Relaxed structures: Pm-3m ScPt3(100) on Cmc21 Bi2GeO5(100)

2 cells of ScPt3(100) on 1 of Bi2GeO5(100), with [01-1] along [001]; the film is strained by −2.4% and −4.7% in the plane and +3.8% along its normal. The learned potential PET-MAD placed the film on the substrate, for up to three pairs of terminations. DFT then relaxed up to 6 Å on each side of the interface, with the rest of the substrate held and the rest of the film rigid, and the same atoms of each slab alone.

The interface (12 Bi, 6 Ge, 30 O, 18 Pt and 6 Sc atoms), relaxed in r2SCAN+rVV10:
72
Lattice="5.356 0 0 0 5.4836 0 0 0 48" pbc="T T F"
O 4.488 0.635 6.559
O 1.809 4.865 6.557
Bi 5.326 4.469 7.446
Bi 2.648 1.027 7.451
O 0.733 0.476 8.938
O 3.412 5.013 8.936
O 3.947 2.351 9.77
O 1.27 3.139 9.768
Ge 0.226 1.696 10.057
Ge 2.904 3.795 10.056
O 0.362 1.156 11.704
O 3.04 4.335 11.702
Bi 2.695 1.226 12.702
Bi 0.017 4.258 12.702
O 4.139 0.052 13.972
O 1.461 2.69 14.002
O 4.139 2.794 14.002
O 1.461 5.431 13.972
Bi 0.017 1.516 15.272
Bi 2.695 3.968 15.272
O 3.13 1.806 16.385
O 0.452 3.678 16.385
O 1.132 0.492 17.905
Ge 2.844 1.027 17.905
Ge 0.166 4.457 17.905
O 3.81 4.992 17.905
O 3.13 1.806 19.425
O 0.452 3.678 19.425
Bi 0.017 1.516 20.538
Bi 2.695 3.968 20.538
O 4.139 0.052 21.837
O 1.461 2.69 21.808
O 4.139 2.794 21.808
O 1.461 5.431 21.837
Bi 2.695 1.226 23.107
Bi 0.017 4.258 23.107
O 0.482 0.893 24.265
O 3.22 4.6 24.288
O 1.151 3.254 25.579
Ge 0.206 1.746 25.741
Ge 2.854 3.741 25.734
O 3.826 2.225 25.758
O 0.543 1.085 27.31
O 3.041 4.408 27.325
Bi 2.709 0.97 28.205
Bi 0.066 3.733 28.762
O 1.485 5.28 29.565
O 4.16 5.352 29.617
Sc 2.829 4.408 30.909
Pt 2.806 1.967 30.966
Sc 0.151 0.492 31.084
Pt 0.142 3.09 31.326
Pt 1.494 1.794 33.334
Pt 4.15 1.787 33.332
Pt 4.164 4.55 33.267
Pt 1.487 4.554 33.265
Sc 0.148 0.388 35.339
Pt 2.826 0.366 35.36
Pt 0.149 3.12 35.393
Sc 2.826 3.131 35.374
Pt 1.488 1.743 37.433
Pt 4.166 1.743 37.432
Pt 1.488 4.485 37.432
Pt 4.166 4.485 37.433
Sc 0.147 0.372 39.526
Pt 2.826 0.374 39.462
Pt 0.148 3.116 39.462
Sc 2.825 3.114 39.526
Pt 1.488 1.744 41.469
Pt 4.166 1.745 41.47
Pt 1.488 4.487 41.47
Pt 4.166 4.486 41.469

The strained slab of Pm-3m ScPt3(100) alone (18 Pt and 6 Sc atoms), relaxed in r2SCAN+rVV10:
24
Lattice="5.356 0 0 0 5.4836 0 0 0 24" pbc="T T F"
Sc 0.153 0.415 6.896
Sc 2.831 3.157 6.896
Pt 2.831 0.415 6.99
Pt 0.153 3.157 6.99
Pt 1.492 1.786 9.014
Pt 4.17 1.786 9.014
Pt 1.492 4.528 9.014
Pt 4.17 4.528 9.014
Sc 0.153 0.416 11.066
Pt 2.831 0.416 11.077
Pt 0.153 3.157 11.077
Sc 2.831 3.157 11.066
Pt 1.492 1.787 13.137
Pt 4.17 1.786 13.136
Pt 1.492 4.528 13.136
Pt 4.17 4.529 13.137
Sc 0.151 0.416 15.23
Pt 2.83 0.417 15.166
Pt 0.152 3.159 15.166
Sc 2.829 3.158 15.23
Pt 1.492 1.787 17.173
Pt 4.17 1.788 17.174
Pt 1.492 4.53 17.174
Pt 4.17 4.529 17.173

The interface (12 Bi, 6 Ge, 30 O, 18 Pt and 6 Sc atoms), relaxed in r2SCAN+rVV10:
72
Lattice="5.356 0 0 0 5.4836 0 0 0 48" pbc="T T F"
O 4.488 0.635 6.555
O 1.809 4.865 6.552
Bi 2.648 1.027 7.446
Bi 5.326 4.469 7.441
O 0.733 0.476 8.933
O 3.412 5.013 8.931
O 3.947 2.351 9.765
O 1.27 3.139 9.763
Ge 0.226 1.696 10.052
Ge 2.904 3.795 10.051
O 0.362 1.156 11.699
O 3.04 4.335 11.697
Bi 2.695 1.226 12.697
Bi 0.017 4.258 12.697
O 4.139 0.052 13.967
O 1.461 2.69 13.997
O 4.139 2.794 13.997
O 1.461 5.431 13.967
Bi 0.017 1.516 15.267
Bi 2.695 3.968 15.267
O 3.13 1.806 16.38
O 0.452 3.678 16.38
O 1.132 0.492 17.9
Ge 2.844 1.027 17.9
Ge 0.166 4.457 17.9
O 3.81 4.992 17.9
O 3.13 1.806 19.42
O 0.452 3.678 19.42
Bi 0.017 1.516 20.533
Bi 2.695 3.968 20.533
O 4.139 0.052 21.832
O 1.461 2.69 21.803
O 4.139 2.794 21.803
O 1.461 5.431 21.832
Bi 2.695 1.226 23.102
Bi 0.017 4.258 23.102
O 0.305 1.201 24.061
O 2.979 4.282 24.062
Ge 0.214 1.689 25.727
Ge 2.894 3.8 25.73
O 3.946 2.36 26.066
O 1.271 3.124 26.072
O 0.812 0.458 26.791
O 3.497 5.037 26.782
Bi 2.52 1.087 28.311
Bi 5.211 4.373 28.326
O 4.607 0.862 28.942
O 1.952 4.585 28.947
Pt 4.695 1.204 31.046
Pt 2.109 4.093 31.026
Pt 2.019 1.366 31.109
Pt 4.765 3.96 31.084
Sc 0.665 2.704 33.112
Pt 3.328 2.734 33.124
Pt 0.662 5.463 33.13
Sc 3.35 5.453 33.099
Pt 2.005 1.335 35.208
Pt 4.679 1.345 35.172
Pt 1.997 4.082 35.174
Pt 4.676 4.086 35.201
Pt 3.334 2.713 37.243
Pt 0.656 5.455 37.243
Sc 0.658 2.712 37.26
Sc 3.336 5.453 37.26
Pt 1.996 1.343 39.313
Pt 4.673 1.342 39.314
Pt 1.995 4.084 39.314
Pt 4.674 4.085 39.313
Pt 3.333 2.715 41.335
Pt 0.655 5.456 41.335
Sc 0.656 2.714 41.529
Sc 3.334 5.456 41.529

The strained slab of Pm-3m ScPt3(100) alone (18 Pt and 6 Sc atoms), relaxed in r2SCAN+rVV10:
24
Lattice="5.356 0 0 0 5.4836 0 0 0 24" pbc="T T F"
Pt 1.987 1.298 6.774
Pt 4.665 1.298 6.774
Pt 1.987 4.04 6.774
Pt 4.665 4.04 6.774
Sc 0.648 2.669 8.744
Sc 3.326 5.411 8.744
Pt 3.326 2.669 8.773
Pt 0.648 5.411 8.773
Pt 1.987 1.298 10.833
Pt 4.665 1.298 10.833
Pt 1.987 4.04 10.833
Pt 4.665 4.04 10.833
Sc 0.649 2.668 12.906
Pt 3.326 2.67 12.889
Pt 0.648 5.412 12.889
Sc 3.327 5.41 12.906
Pt 1.988 1.3 14.959
Pt 4.664 1.299 14.959
Pt 1.986 4.041 14.959
Pt 4.666 4.041 14.959
Pt 3.324 2.671 16.981
Pt 0.646 5.413 16.981
Sc 0.648 2.671 17.175
Sc 3.326 5.412 17.175
